Relaxed structures from a DFT study of In on Ga's site at the threading mixed (a+c) dislocation in GaN (P63mc)

They can include metastable forms and reference structures, such as a clean host or a free molecule. Learned potentials proposed many of the starting structures, and made any amorphous part.

The defect in the perfect supercell (Ga335InN336, charge -2), relaxed in r2SCAN:
672
Lattice="17.5099 -19.2996 0 20.6935 19.2996 0 0 0 10.3674" pbc="T T T"
N 15.918 -14.7 1.948
N 19.102 -14.7 1.948
N 22.289 -14.702 1.945
N 11.14 -11.946 1.947
N 14.321 -11.941 1.947
N 17.51 -11.942 1.945
N 20.699 -11.941 1.947
N 23.88 -11.945 1.947
N 9.55 -9.19 1.948
N 12.732 -9.187 1.948
N 15.917 -9.187 1.947
N 19.103 -9.187 1.947
N 22.288 -9.186 1.948
N 25.471 -9.189 1.948
N 7.959 -6.435 1.948
N 11.142 -6.432 1.948
N 14.326 -6.431 1.948
N 17.51 -6.431 1.948
N 20.694 -6.431 1.948
N 23.878 -6.431 1.948
N 27.061 -6.433 1.948
N 30.243 -6.435 1.948
N 6.369 -3.679 1.947
N 9.552 -3.676 1.948
N 12.735 -3.675 1.948
N 15.919 -3.675 1.949
N 19.102 -3.675 1.949
N 22.285 -3.675 1.949
N 25.469 -3.675 1.949
N 28.651 -3.677 1.948
N 31.834 -3.679 1.947
N 1.596 -0.922 1.948
N 4.78 -0.922 1.945
N 7.962 -0.919 1.947
N 11.145 -0.919 1.948
N 14.328 -0.918 1.949
N 17.511 -0.918 1.949
N 20.693 -0.918 1.949
N 23.876 -0.919 1.949
N 27.058 -0.919 1.948
N 30.241 -0.92 1.947
N 33.423 -0.922 1.945
N 36.607 -0.922 1.948
N 3.188 1.835 1.948
N 6.375 1.839 1.948
N 9.556 1.839 1.948
N 12.737 1.838 1.949
N 15.919 1.838 1.949
N 19.102 1.838 1.949
N 22.284 1.838 1.949
N 25.466 1.838 1.949
N 28.648 1.838 1.948
N 31.828 1.839 1.948
N 35.016 1.835 1.948
N 7.963 4.596 1.947
N 11.145 4.595 1.948
N 14.328 4.595 1.949
N 17.51 4.594 1.949
N 20.693 4.594 1.949
N 23.876 4.595 1.949
N 27.058 4.595 1.948
N 30.241 4.596 1.947
N 33.425 4.597 1.945
N 9.553 7.353 1.948
N 12.735 7.351 1.949
N 15.918 7.351 1.949
N 19.102 7.35 1.949
N 22.285 7.351 1.949
N 25.468 7.351 1.948
N 28.651 7.352 1.948
N 11.143 10.109 1.948
N 14.326 10.106 1.948
N 17.51 10.106 1.948
N 20.693 10.106 1.948
N 23.877 10.107 1.948
N 27.06 10.107 1.948
N 15.916 12.861 1.948
N 19.101 12.862 1.947
N 22.285 12.862 1.947
N 25.47 12.862 1.948
N 17.507 15.615 1.948
N 20.693 15.619 1.945
N 23.88 15.616 1.947
N 17.51 -17.462 2.105
Ga 14.324 -15.623 2.581
Ga 17.51 -15.603 2.624
Ga 20.696 -15.622 2.581
Ga 12.732 -12.865 2.585
Ga 15.916 -12.858 2.584
Ga 19.104 -12.858 2.584
Ga 22.288 -12.864 2.586
Ga 11.142 -10.108 2.586
Ga 14.324 -10.104 2.587
Ga 17.51 -10.105 2.585
Ga 20.696 -10.104 2.587
Ga 23.879 -10.108 2.587
Ga 27.061 -10.109 2.587
Ga 9.551 -7.352 2.587
Ga 25.469 -7.351 2.587
Ga 28.652 -7.353 2.587
Ga 12.734 -7.35 2.587
Ga 15.918 -7.349 2.587
Ga 19.102 -7.349 2.587
Ga 22.287 -7.349 2.587
Ga 4.779 -4.6 2.586
Ga 7.961 -4.597 2.586
Ga 11.143 -4.594 2.587
Ga 14.327 -4.594 2.587
Ga 17.51 -4.593 2.587
Ga 20.694 -4.593 2.587
Ga 23.877 -4.594 2.588
Ga 27.06 -4.595 2.587
Ga 30.242 -4.597 2.587
Ga 3.19 -1.845 2.584
Ga 6.371 -1.84 2.585
Ga 9.553 -1.838 2.587
Ga 12.736 -1.838 2.587
Ga 15.919 -1.837 2.588
Ga 19.102 -1.837 2.588
Ga 22.285 -1.838 2.588
Ga 25.467 -1.838 2.587
Ga 28.65 -1.839 2.587
Ga 31.832 -1.841 2.586
Ga 35.013 -1.845 2.584
Ga 1.61 0.908 2.624
Ga 4.784 0.917 2.584
Ga 7.965 0.918 2.587
Ga 11.146 0.919 2.587
Ga 14.328 0.919 2.588
Ga 17.511 0.919 2.588
Ga 20.693 0.919 2.588
Ga 23.875 0.919 2.588
Ga 27.057 0.919 2.587
Ga 30.238 0.918 2.587
Ga 33.419 0.916 2.584
Ga 36.593 0.908 2.624
Ga 6.37 3.677 2.586
Ga 9.553 3.677 2.587
Ga 12.736 3.676 2.587
Ga 15.919 3.676 2.588
Ga 19.102 3.676 2.588
Ga 22.284 3.676 2.588
Ga 25.467 3.676 2.587
Ga 28.65 3.676 2.587
Ga 31.833 3.677 2.586
Ga 7.961 6.434 2.587
Ga 11.144 6.433 2.587
Ga 14.327 6.432 2.588
Ga 17.51 6.432 2.588
Ga 20.693 6.432 2.588
Ga 23.876 6.432 2.588
Ga 27.059 6.433 2.587
Ga 30.243 6.433 2.586
Ga 12.734 9.189 2.588
Ga 15.918 9.188 2.587
Ga 19.101 9.188 2.587
Ga 22.285 9.188 2.587
Ga 25.469 9.189 2.587
Ga 28.652 9.189 2.587
Ga 14.324 11.944 2.587
Ga 17.509 11.944 2.587
Ga 20.693 11.944 2.587
Ga 23.877 11.945 2.586
Ga 27.062 11.945 2.587
Ga 15.914 14.699 2.587
Ga 19.101 14.7 2.586
Ga 22.286 14.701 2.586
Ga 20.694 17.459 2.581
N 14.322 -15.621 4.533
N 20.698 -15.621 4.534
N 12.732 -12.865 4.538
N 15.916 -12.858 4.536
N 19.104 -12.857 4.536
N 22.288 -12.864 4.539
N 11.142 -10.108 4.539
N 14.325 -10.104 4.539
N 17.51 -10.105 4.539
N 20.695 -10.103 4.539
N 23.878 -10.107 4.54
N 27.061 -10.109 4.54
N 9.552 -7.352 4.54
N 25.469 -7.351 4.54
N 28.652 -7.353 4.54
N 12.734 -7.349 4.54
N 15.918 -7.349 4.54
N 19.102 -7.349 4.54
N 22.286 -7.349 4.54
N 4.779 -4.6 4.539
N 7.961 -4.597 4.539
N 11.144 -4.594 4.54
N 14.327 -4.593 4.54
N 17.51 -4.593 4.54
N 20.694 -4.593 4.54
N 23.877 -4.594 4.54
N 27.059 -4.595 4.54
N 30.242 -4.597 4.54
N 3.19 -1.845 4.536
N 6.371 -1.84 4.539
N 9.554 -1.838 4.54
N 12.736 -1.838 4.54
N 15.919 -1.837 4.541
N 19.102 -1.837 4.541
N 22.285 -1.837 4.541
N 25.467 -1.838 4.54
N 28.649 -1.839 4.54
N 31.832 -1.841 4.539
N 35.013 -1.845 4.536
N 4.784 0.917 4.536
N 7.965 0.918 4.539
N 11.146 0.919 4.54
N 14.328 0.919 4.541
N 17.511 0.919 4.541
N 20.693 0.919 4.541
N 23.875 0.919 4.541
N 27.057 0.918 4.54
N 30.238 0.918 4.539
N 33.419 0.916 4.536
N 6.37 3.677 4.539
N 9.553 3.676 4.54
N 12.736 3.676 4.54
N 15.919 3.676 4.541
N 19.102 3.676 4.541
N 22.285 3.676 4.541
N 25.467 3.676 4.54
N 28.65 3.676 4.54
N 31.833 3.677 4.538
N 7.961 6.434 4.54
N 11.144 6.433 4.54
N 14.327 6.433 4.541
N 17.51 6.432 4.541
N 20.693 6.432 4.541
N 23.876 6.432 4.54
N 27.06 6.433 4.54
N 30.243 6.433 4.539
N 12.734 9.189 4.54
N 15.918 9.188 4.54
N 19.101 9.188 4.54
N 22.285 9.188 4.54
N 25.469 9.189 4.54
N 28.653 9.189 4.54
N 14.324 11.944 4.54
N 17.509 11.944 4.54
N 20.693 11.944 4.54
N 23.878 11.945 4.539
N 27.062 11.945 4.54
N 15.914 14.699 4.539
N 19.101 14.701 4.539
N 22.286 14.701 4.538
N 20.694 17.456 4.533
N 17.51 -15.61 4.572
N 1.604 0.912 4.572
N 36.599 0.912 4.572
Ga 17.51 -17.462 5.184
Ga 15.907 -14.694 5.178
Ga 19.113 -14.694 5.178
Ga 22.289 -14.702 5.177
Ga 11.141 -11.946 5.178
Ga 14.323 -11.942 5.176
Ga 17.51 -11.943 5.177
Ga 20.697 -11.941 5.176
Ga 23.879 -11.946 5.178
Ga 9.55 -9.19 5.178
Ga 12.733 -9.187 5.178
Ga 15.918 -9.187 5.178
Ga 19.102 -9.187 5.178
Ga 22.288 -9.187 5.178
Ga 25.47 -9.189 5.179
Ga 7.96 -6.434 5.178
Ga 11.142 -6.432 5.178
Ga 14.326 -6.431 5.179
Ga 17.51 -6.431 5.179
Ga 20.694 -6.431 5.179
Ga 23.878 -6.431 5.179
Ga 27.06 -6.433 5.179
Ga 30.243 -6.435 5.179
Ga 6.369 -3.678 5.178
Ga 9.552 -3.676 5.178
Ga 12.735 -3.675 5.179
Ga 15.919 -3.675 5.179
Ga 19.102 -3.675 5.179
Ga 22.285 -3.675 5.179
Ga 25.468 -3.676 5.179
Ga 28.651 -3.677 5.179
Ga 31.834 -3.679 5.178
Ga 1.596 -0.934 5.178
Ga 4.779 -0.921 5.177
Ga 7.962 -0.92 5.178
Ga 11.145 -0.919 5.179
Ga 14.327 -0.919 5.179
Ga 17.51 -0.918 5.18
Ga 20.693 -0.918 5.18
Ga 23.876 -0.919 5.18
Ga 27.059 -0.919 5.179
Ga 30.241 -0.92 5.178
Ga 33.424 -0.922 5.177
Ga 36.608 -0.935 5.178
Ga 3.199 1.842 5.178
Ga 6.374 1.838 5.176
Ga 9.555 1.838 5.178
Ga 12.737 1.838 5.179
Ga 15.919 1.838 5.18
Ga 19.102 1.838 5.18
Ga 22.284 1.838 5.18
Ga 25.466 1.838 5.179
Ga 28.648 1.838 5.178
Ga 31.829 1.838 5.176
Ga 35.005 1.842 5.178
Ga 7.962 4.596 5.178
Ga 11.144 4.595 5.179
Ga 14.327 4.595 5.18
Ga 17.51 4.595 5.18
Ga 20.693 4.595 5.18
Ga 23.876 4.595 5.179
Ga 27.059 4.595 5.179
Ga 30.242 4.595 5.178
Ga 33.424 4.597 5.177
Ga 9.552 7.353 5.179
Ga 12.735 7.351 5.179
Ga 15.918 7.351 5.18
Ga 19.102 7.351 5.179
Ga 22.285 7.351 5.179
Ga 25.468 7.351 5.179
Ga 28.651 7.352 5.178
Ga 11.143 10.109 5.179
Ga 14.326 10.107 5.179
Ga 17.509 10.107 5.179
Ga 20.693 10.107 5.179
Ga 23.877 10.107 5.179
Ga 27.061 10.107 5.178
Ga 15.916 12.862 5.178
Ga 19.101 12.863 5.178
Ga 22.285 12.863 5.178
Ga 25.47 12.862 5.178
Ga 17.506 15.617 5.176
Ga 20.693 15.619 5.177
Ga 23.88 15.617 5.176
N 15.903 -14.691 7.123
N 19.117 -14.691 7.123
N 22.291 -14.701 7.131
N 11.139 -11.945 7.131
N 14.321 -11.94 7.129
N 17.51 -11.943 7.131
N 20.699 -11.939 7.129
N 23.881 -11.945 7.131
N 9.55 -9.19 7.131
N 12.731 -9.186 7.13
N 15.917 -9.187 7.131
N 19.103 -9.186 7.131
N 22.289 -9.186 7.131
N 25.471 -9.189 7.132
N 7.959 -6.435 7.131
N 11.142 -6.432 7.131
N 14.326 -6.431 7.132
N 17.51 -6.431 7.132
N 20.694 -6.431 7.132
N 23.879 -6.431 7.132
N 27.061 -6.433 7.132
N 30.243 -6.435 7.132
N 6.369 -3.679 7.13
N 9.552 -3.676 7.131
N 12.735 -3.675 7.132
N 15.919 -3.675 7.132
N 19.102 -3.675 7.132
N 22.285 -3.675 7.132
N 25.469 -3.675 7.132
N 28.651 -3.677 7.132
N 31.834 -3.679 7.131
N 1.596 -0.939 7.123
N 4.779 -0.921 7.13
N 7.963 -0.92 7.131
N 11.145 -0.919 7.132
N 14.328 -0.918 7.132
N 17.511 -0.918 7.133
N 20.693 -0.918 7.133
N 23.876 -0.919 7.133
N 27.058 -0.919 7.132
N 30.241 -0.92 7.131
N 33.424 -0.922 7.131
N 36.608 -0.94 7.123
N 3.203 1.845 7.123
N 6.377 1.839 7.129
N 9.557 1.839 7.131
N 12.738 1.838 7.132
N 15.919 1.838 7.133
N 19.102 1.838 7.133
N 22.284 1.838 7.133
N 25.466 1.838 7.132
N 28.647 1.838 7.131
N 31.826 1.838 7.129
N 35 1.845 7.123
N 7.963 4.597 7.131
N 11.145 4.595 7.132
N 14.328 4.595 7.133
N 17.51 4.594 7.133
N 20.693 4.594 7.133
N 23.876 4.595 7.132
N 27.058 4.595 7.132
N 30.24 4.596 7.131
N 33.422 4.598 7.131
N 9.553 7.353 7.132
N 12.736 7.351 7.132
N 15.918 7.351 7.133
N 19.102 7.35 7.132
N 22.285 7.35 7.132
N 25.468 7.351 7.132
N 28.651 7.352 7.131
N 11.143 10.109 7.132
N 14.326 10.106 7.132
N 17.509 10.106 7.132
N 20.693 10.106 7.132
N 23.877 10.106 7.132
N 27.06 10.107 7.131
N 15.916 12.86 7.131
N 19.101 12.861 7.131
N 22.286 12.861 7.131
N 25.47 12.861 7.13
N 17.506 15.614 7.129
N 20.693 15.616 7.131
N 23.881 15.614 7.129
N 17.51 -17.462 7.154
Ga 17.51 -15.591 7.738
Ga 1.62 0.903 7.739
Ga 36.584 0.902 7.738
Ga 14.321 -15.621 7.77
Ga 20.699 -15.621 7.771
Ga 12.732 -12.863 7.769
Ga 15.913 -12.855 7.769
Ga 19.107 -12.855 7.769
Ga 22.288 -12.863 7.769
Ga 11.141 -10.108 7.77
Ga 14.324 -10.103 7.769
Ga 17.51 -10.104 7.769
Ga 20.697 -10.103 7.769
Ga 23.879 -10.107 7.77
Ga 27.061 -10.109 7.771
Ga 9.551 -7.352 7.77
Ga 25.469 -7.351 7.771
Ga 28.652 -7.353 7.771
Ga 12.734 -7.349 7.77
Ga 15.918 -7.349 7.77
Ga 19.102 -7.349 7.77
Ga 22.287 -7.349 7.771
Ga 4.779 -4.601 7.769
Ga 7.961 -4.597 7.77
Ga 11.143 -4.594 7.77
Ga 14.327 -4.594 7.771
Ga 17.51 -4.593 7.771
Ga 20.694 -4.593 7.771
Ga 23.877 -4.594 7.771
Ga 27.06 -4.595 7.771
Ga 30.242 -4.597 7.77
Ga 3.191 -1.849 7.769
Ga 6.372 -1.841 7.769
Ga 9.554 -1.838 7.77
Ga 12.736 -1.838 7.771
Ga 15.919 -1.837 7.771
Ga 19.102 -1.837 7.772
Ga 22.285 -1.837 7.772
Ga 25.467 -1.838 7.771
Ga 28.649 -1.839 7.77
Ga 31.832 -1.841 7.769
Ga 35.013 -1.849 7.769
Ga 4.788 0.918 7.769
Ga 7.966 0.919 7.769
Ga 11.147 0.919 7.771
Ga 14.328 0.919 7.771
Ga 17.511 0.919 7.772
Ga 20.693 0.919 7.772
Ga 23.875 0.919 7.771
Ga 27.057 0.919 7.771
Ga 30.237 0.918 7.769
Ga 33.415 0.918 7.769
Ga 6.372 3.677 7.769
Ga 9.554 3.676 7.77
Ga 12.736 3.676 7.771
Ga 15.919 3.676 7.772
Ga 19.102 3.676 7.772
Ga 22.284 3.676 7.771
Ga 25.467 3.676 7.771
Ga 28.649 3.676 7.77
Ga 31.832 3.676 7.769
Ga 7.961 6.434 7.77
Ga 11.144 6.433 7.771
Ga 14.327 6.432 7.771
Ga 17.51 6.432 7.771
Ga 20.693 6.432 7.771
Ga 23.876 6.432 7.771
Ga 27.059 6.433 7.771
Ga 30.242 6.434 7.77
Ga 12.734 9.189 7.771
Ga 15.918 9.188 7.771
Ga 19.101 9.188 7.771
Ga 22.285 9.188 7.771
Ga 25.469 9.188 7.771
Ga 28.652 9.189 7.77
Ga 14.324 11.944 7.77
Ga 17.509 11.944 7.77
Ga 20.693 11.944 7.77
Ga 23.878 11.944 7.77
Ga 27.062 11.944 7.77
Ga 15.914 14.698 7.769
Ga 19.1 14.699 7.769
Ga 22.287 14.7 7.769
Ga 20.694 17.455 7.77
N 14.325 -15.623 9.725
N 20.695 -15.622 9.726
N 17.51 -15.468 9.67
N 12.731 -12.862 9.722
N 22.29 -12.862 9.722
N 15.904 -12.831 9.721
N 19.116 -12.83 9.721
N 11.141 -10.107 9.723
N 14.321 -10.095 9.722
N 17.51 -10.097 9.722
N 20.7 -10.094 9.722
N 23.879 -10.106 9.723
N 27.061 -10.109 9.724
N 9.552 -7.353 9.723
N 25.469 -7.351 9.724
N 28.651 -7.354 9.724
N 12.733 -7.346 9.723
N 15.918 -7.346 9.723
N 19.103 -7.346 9.723
N 22.288 -7.346 9.723
N 4.785 -4.608 9.722
N 7.963 -4.598 9.723
N 11.144 -4.594 9.723
N 14.327 -4.592 9.724
N 17.511 -4.592 9.724
N 20.694 -4.592 9.724
N 23.877 -4.593 9.724
N 27.058 -4.596 9.724
N 30.24 -4.599 9.723
N 3.208 -1.869 9.721
N 34.996 -1.869 9.721
N 6.378 -1.844 9.722
N 9.556 -1.839 9.723
N 12.737 -1.837 9.724
N 15.919 -1.837 9.724
N 19.102 -1.837 9.725
N 22.284 -1.837 9.725
N 25.466 -1.838 9.724
N 28.647 -1.84 9.723
N 31.825 -1.845 9.722
N 1.727 0.841 9.67
N 36.476 0.84 9.669
N 4.814 0.914 9.721
N 7.975 0.917 9.722
N 11.15 0.919 9.723
N 14.329 0.919 9.724
N 17.511 0.919 9.725
N 20.693 0.919 9.725
N 23.874 0.919 9.724
N 27.054 0.918 9.723
N 30.228 0.917 9.722
N 33.39 0.913 9.721
N 6.373 3.678 9.722
N 9.555 3.677 9.723
N 12.737 3.676 9.724
N 15.919 3.676 9.725
N 19.102 3.676 9.725
N 22.284 3.676 9.725
N 25.467 3.676 9.724
N 28.649 3.676 9.723
N 31.83 3.677 9.722
N 7.962 6.435 9.723
N 11.144 6.433 9.724
N 14.327 6.432 9.724
N 17.51 6.432 9.725
N 20.693 6.432 9.724
N 23.876 6.432 9.724
N 27.059 6.433 9.724
N 30.242 6.434 9.723
N 12.733 9.188 9.724
N 15.917 9.188 9.724
N 19.101 9.188 9.724
N 22.285 9.188 9.724
N 25.469 9.188 9.724
N 28.653 9.189 9.723
N 14.322 11.941 9.723
N 17.509 11.943 9.723
N 20.693 11.943 9.723
N 23.878 11.943 9.723
N 27.064 11.942 9.723
N 15.908 14.691 9.722
N 19.1 14.698 9.722
N 22.287 14.698 9.722
N 20.694 17.459 9.725
In 17.51 -17.462 10.355
Ga 15.902 -14.662 10.359
Ga 19.117 -14.662 10.359
Ga 22.291 -14.701 10.36
Ga 11.139 -11.945 10.361
Ga 14.314 -11.929 10.362
Ga 17.51 -11.934 10.358
Ga 20.705 -11.928 10.362
Ga 23.881 -11.945 10.362
Ga 9.55 -9.19 10.362
Ga 12.73 -9.183 10.362
Ga 15.916 -9.183 10.361
Ga 19.104 -9.183 10.361
Ga 22.29 -9.182 10.362
Ga 25.471 -9.189 10.362
Ga 7.96 -6.435 10.362
Ga 11.142 -6.431 10.362
Ga 14.326 -6.43 10.362
Ga 17.51 -6.43 10.362
Ga 20.695 -6.429 10.362
Ga 23.879 -6.43 10.363
Ga 27.06 -6.433 10.363
Ga 30.242 -6.436 10.362
Ga 6.372 -3.681 10.361
Ga 9.553 -3.676 10.362
Ga 12.736 -3.675 10.363
Ga 15.919 -3.674 10.363
Ga 19.102 -3.674 10.363
Ga 22.285 -3.674 10.363
Ga 25.468 -3.675 10.363
Ga 28.65 -3.678 10.362
Ga 31.831 -3.681 10.361
Ga 1.621 -0.954 10.359
Ga 36.583 -0.955 10.359
Ga 4.787 -0.926 10.358
Ga 7.966 -0.92 10.361
Ga 11.146 -0.919 10.362
Ga 14.328 -0.918 10.363
Ga 17.51 -0.918 10.363
Ga 20.693 -0.918 10.364
Ga 23.875 -0.919 10.363
Ga 27.057 -0.919 10.363
Ga 30.237 -0.921 10.361
Ga 33.416 -0.926 10.358
Ga 3.229 1.831 10.359
Ga 6.389 1.839 10.362
Ga 9.56 1.839 10.362
Ga 12.739 1.838 10.363
Ga 15.92 1.838 10.363
Ga 19.102 1.838 10.364
Ga 22.284 1.838 10.363
Ga 25.465 1.838 10.363
Ga 28.643 1.838 10.362
Ga 31.814 1.839 10.362
Ga 34.975 1.83 10.359
Ga 7.964 4.597 10.362
Ga 11.145 4.595 10.363
Ga 14.328 4.595 10.363
Ga 17.51 4.595 10.364
Ga 20.693 4.595 10.363
Ga 23.875 4.595 10.363
Ga 27.058 4.595 10.363
Ga 30.24 4.597 10.362
Ga 33.422 4.598 10.36
Ga 9.553 7.353 10.362
Ga 12.735 7.351 10.363
Ga 15.918 7.351 10.363
Ga 19.102 7.35 10.363
Ga 22.285 7.351 10.363
Ga 25.468 7.351 10.363
Ga 28.651 7.352 10.362
Ga 11.143 10.108 10.363
Ga 14.325 10.105 10.363
Ga 17.509 10.106 10.363
Ga 20.693 10.106 10.363
Ga 23.877 10.106 10.362
Ga 27.061 10.106 10.362
Ga 15.914 12.857 10.362
Ga 19.101 12.861 10.362
Ga 22.285 12.861 10.362
Ga 25.473 12.858 10.362
Ga 17.5 15.603 10.362
Ga 20.693 15.616 10.36
Ga 23.887 15.603 10.362
